Relaxed structures from a DFT study of the aqueous cleavage of the Si-N bond of Si(NH2)F2-NHSiH3 (a cluster model of silicon nitride) by HF with H3O⁺; 3 further explicit waters, its parts already together

They can include metastable forms and fragments. Learned potentials proposed many of the starting structures.

The reactants' complex (3 F, 16 H, 2 N, 4 O and 2 Si atoms, charge +1, singlet), relaxed in B3LYP-D4 in a continuum of water:
27
pbc="F F F"
N -1.251 -1.426 0.255
Si 0.446 -1.752 0.733
F 0.392 -1.65 2.32
F 0.698 -3.277 0.369
N 1.533 -0.747 -0.012
Si 2.769 -1.045 -1.22
F 1.164 2.113 0.042
O -0.985 1.903 -0.908
O -1.134 -0.394 -2.377
O 0.264 1.739 2.62
O -2.023 0.973 1.408
H -1.315 -1.212 -0.769
H -1.636 -0.571 0.747
H 1.408 0.261 0.177
H 2.36 -0.466 -2.522
H 4.036 -0.413 -0.787
H 2.931 -2.509 -1.345
H -2.855 1.154 1.871
H 0.174 2.028 -0.438
H -1.534 1.642 -0.123
H -1.009 1.119 -1.515
H -1.882 -0.453 -2.993
H -1.894 -2.205 0.46
H 0.268 2.559 3.137
H 0.706 1.967 1.774
H -0.35 -0.629 -2.9
H -1.284 1.29 1.993

The products' complex (3 F, 16 H, 2 N, 4 O and 2 Si atoms, charge +1, singlet), relaxed in B3LYP-D4 in a continuum of water:
27
pbc="F F F"
N 2 -1.981 0.077
Si 0.229 -2.202 -0.616
F 0.504 -3.804 -0.685
F -1.353 -2.418 -1.175
N -1.426 1.879 -0.105
Si -1.37 2.087 1.706
F -0.329 -1.617 0.796
O 0.647 -1.211 -1.872
O 2.464 0.691 1.262
O -3.093 -0.293 -0.72
O 1.156 1.462 -1.059
H 2.179 -2.611 0.866
H 2.184 -1.024 0.429
H -2.02 1.056 -0.388
H -0.576 3.304 1.955
H -0.722 0.871 2.227
H -2.769 2.224 2.151
H 2.72 -2.186 -0.625
H -0.036 -1.08 -2.548
H 1.069 0.573 -1.459
H -0.457 1.728 -0.508
H 3.376 0.962 1.45
H 1.982 0.83 2.092
H -2.563 -1.088 -0.928
H -3.644 -0.145 -1.504
H 1.668 1.295 -0.236
H -1.82 2.7 -0.583

An intermediate (3 F, 16 H, 2 N, 4 O and 2 Si atoms, charge +1, singlet), relaxed in B3LYP-D4 in a continuum of water:
27
pbc="F F F"
N -1.406 2.064 -1.012
Si 0.447 1.619 -0.792
F 0.439 0.803 -2.255
F 0.433 2.28 0.748
N 2.327 1.212 -0.588
Si 2.836 -0.362 0.161
F 0.853 3.076 -1.509
O 0.012 0.038 -0.016
O -1.129 -0.303 2.253
O -1.154 -1.951 -1.136
O -2.346 -2.602 1.282
H -1.649 2.191 -2
H -1.644 2.94 -0.536
H 2.757 1.29 -1.52
H 4.316 -0.35 0.15
H 2.331 -0.393 1.544
H 2.324 -1.455 -0.683
H -2.044 1.349 -0.645
H -0.38 -0.015 0.926
H 2.748 1.985 -0.055
H -0.561 -2.658 -1.438
H -1.59 -1.151 2.045
H -0.389 -0.734 -0.551
H -1.606 -2.308 -0.335
H -0.523 -0.508 2.982
H -3.317 -2.611 1.293
H -2.085 -3.445 1.687

An intermediate (3 F, 16 H, 2 N, 4 O and 2 Si atoms, charge +1, singlet), relaxed in B3LYP-D4 in a continuum of water:
27
pbc="F F F"
N -1.035 0.635 -2.492
Si 0.535 1.427 -1.676
F -0.512 2.388 -0.834
F 1.847 2.232 -0.992
N 1.056 -0.083 -1.075
Si 2.443 -0.383 -0.071
F 0.903 2.019 -3.155
O -2.277 -1.016 -0.361
O 0.501 -2.164 2.677
O -0.25 1.923 1.943
O -1.264 -0.426 1.966
H -0.797 -0.017 -3.247
H -1.598 0.105 -1.804
H -0.832 0.508 1.939
H 2.398 0.378 1.202
H 3.723 -0.069 -0.752
H 2.421 -1.833 0.248
H 0.709 1.876 2.091
H -0.557 -1.122 2.215
H -3.248 -1.011 -0.323
H -1.651 1.342 -2.905
H 0.118 -2.845 3.253
H 0.909 -2.653 1.944
H -1.644 -0.654 1.053
H -0.346 2.277 1.038
H 0.49 -0.907 -1.272
H -2.042 -1.926 -0.61

An intermediate (3 F, 16 H, 2 N, 4 O and 2 Si atoms, charge +1, singlet), relaxed in B3LYP-D4 in a continuum of water:
27
pbc="F F F"
N 1.734 1.568 -1.214
Si 1.41 0.017 -0.206
F 2.966 -0.417 -0.304
F 0.934 0.949 1.028
N 1.002 -1.514 0.824
Si 2.077 -1.945 2.231
F 0.399 -0.501 -1.366
O -2.425 -0.518 -2.201
O -1.547 -0.915 1.811
O -0.719 2.97 -1.06
O -2.38 1.034 0.038
H 2.459 2.165 -0.799
H 2.035 1.368 -2.175
H 0.018 -1.377 1.182
H 2.503 -0.677 2.851
H 3.213 -2.707 1.681
H 1.261 -2.761 3.151
H 0.939 -2.329 0.199
H -2.514 0.472 -0.768
H -1.488 -0.774 -2.173
H 0.863 2.147 -1.271
H -2.192 -1.637 1.763
H -1.902 -0.21 1.216
H -2.912 -1.355 -2.128
H -1.126 3.233 -1.899
H -3.256 1.393 0.251
H -1.35 2.323 -0.662

An intermediate (3 F, 16 H, 2 N, 4 O and 2 Si atoms, charge +1, singlet), relaxed in B3LYP-D4 in a continuum of water:
27
pbc="F F F"
N -2.561 0.799 -1.317
Si -0.679 0.838 -0.9
F -0.726 -0.832 -0.591
F -0.641 2.501 -1.188
N 1.232 0.834 -0.575
Si 2.34 0.363 -1.925
F -0.381 0.527 -2.54
O -1.009 1.121 0.801
O -0.346 -0.484 2.571
O 2.09 -0.926 1.718
O -1.731 -2.379 1.47
H -3.145 0.94 -0.487
H -2.845 -0.094 -1.73
H 1.486 1.775 -0.247
H 2.237 1.369 -2.996
H 3.706 0.369 -1.354
H 1.982 -0.998 -2.362
H -2.818 1.529 -1.989
H -1.011 2.052 1.064
H 1.439 0.223 0.234
H 2.84 -0.618 2.252
H -0.875 -1.306 2.293
H -0.631 0.249 1.849
H 2.287 -1.853 1.508
H 0.617 -0.692 2.354
H -1.485 -2.026 0.591
H -1.372 -3.28 1.497

An intermediate (3 F, 16 H, 2 N, 4 O and 2 Si atoms, charge +1, singlet), relaxed in B3LYP-D4 in a continuum of water:
27
pbc="F F F"
N 2.459 0.536 0.801
Si 0.969 -0.684 1.098
F -0.365 -1.632 1.471
F 1.676 -1.032 2.528
N 1.304 -1.542 -0.336
Si 0.408 -2.883 -0.987
F -0.827 1.986 -2.326
O -0.037 0.713 1.159
O 0.217 2.856 -0.015
O -2.609 0.449 1.11
O -2.296 0.209 -1.625
H 3.35 0.026 0.787
H 2.408 1.057 -0.083
H 2.103 -1.259 -0.902
H -0.992 -2.509 -1.323
H 1.098 -3.286 -2.237
H 0.361 -4.043 -0.065
H 2.545 1.235 1.548
H -1.043 0.58 1.223
H 0.141 1.665 0.669
H -2.46 0.265 -0.652
H 1.128 3.181 -0.102
H -0.093 2.648 -0.929
H -3.111 1.226 1.409
H -2.992 -0.31 1.58
H -1.441 1.216 -2.029
H -1.9 -0.667 -1.772

An intermediate (3 F, 16 H, 2 N, 4 O and 2 Si atoms, charge +1, singlet), relaxed in B3LYP-D4 in a continuum of water:
27
pbc="F F F"
N -1.394 0.827 0.078
Si -1.126 -1.094 0.326
F -2.757 -1.22 0.339
F -0.951 -2.768 0.469
N -0.254 -0.813 1.796
Si 0.075 -2.044 3.002
F 2.463 1.559 -0.759
O -0.4 -1.084 -1.19
O -1.067 2.581 -2.881
O 2.419 -0.088 0.966
O 0.731 0.809 -2.51
H -1.908 1.032 -0.786
H -1.942 1.238 0.841
H -0.331 0.122 2.203
H 0.611 -1.329 4.186
H -1.137 -2.795 3.408
H 1.095 -3 2.513
H -0.517 1.358 0.026
H 0.268 0.039 -2.023
H -0.094 -1.949 -1.506
H 2.86 -0.9 0.664
H -0.924 3.118 -3.677
H -1.105 3.218 -2.148
H 1.493 -0.356 1.204
H 2.44 0.829 -0.002
H 1.426 1.159 -1.876
H 0.028 1.549 -2.663

An intermediate (3 F, 16 H, 2 N, 4 O and 2 Si atoms, charge +1, singlet), relaxed in B3LYP-D4 in a continuum of water:
27
pbc="F F F"
N 1.805 -1.063 1.182
Si 0.062 -1.363 0.459
F 0.761 -1.847 -0.926
F -0.175 -2.518 1.576
N -1.66 -1.795 -0.294
Si -3.129 -1.229 0.631
F 2.883 1.228 -0.316
O 1.65 1.25 -2.355
O -0.927 1.516 -1.743
O -0.446 0.169 0.678
O 1.092 2.102 1.603
H 2.319 -0.332 0.663
H 2.384 -1.91 1.154
H -1.709 -2.813 -0.441
H -3.41 0.145 0.184
H -2.805 -1.31 2.066
H -4.226 -2.152 0.274
H 2.346 1.254 -1.223
H 1.937 1.973 -2.936
H 1.821 2.034 0.953
H 0.678 1.406 -2.167
H -0.916 1.132 -0.84
H 1.78 -0.764 2.163
H -1.701 -1.403 -1.245
H 0.126 0.89 1.082
H -1.23 2.43 -1.629
H 0.69 2.971 1.449
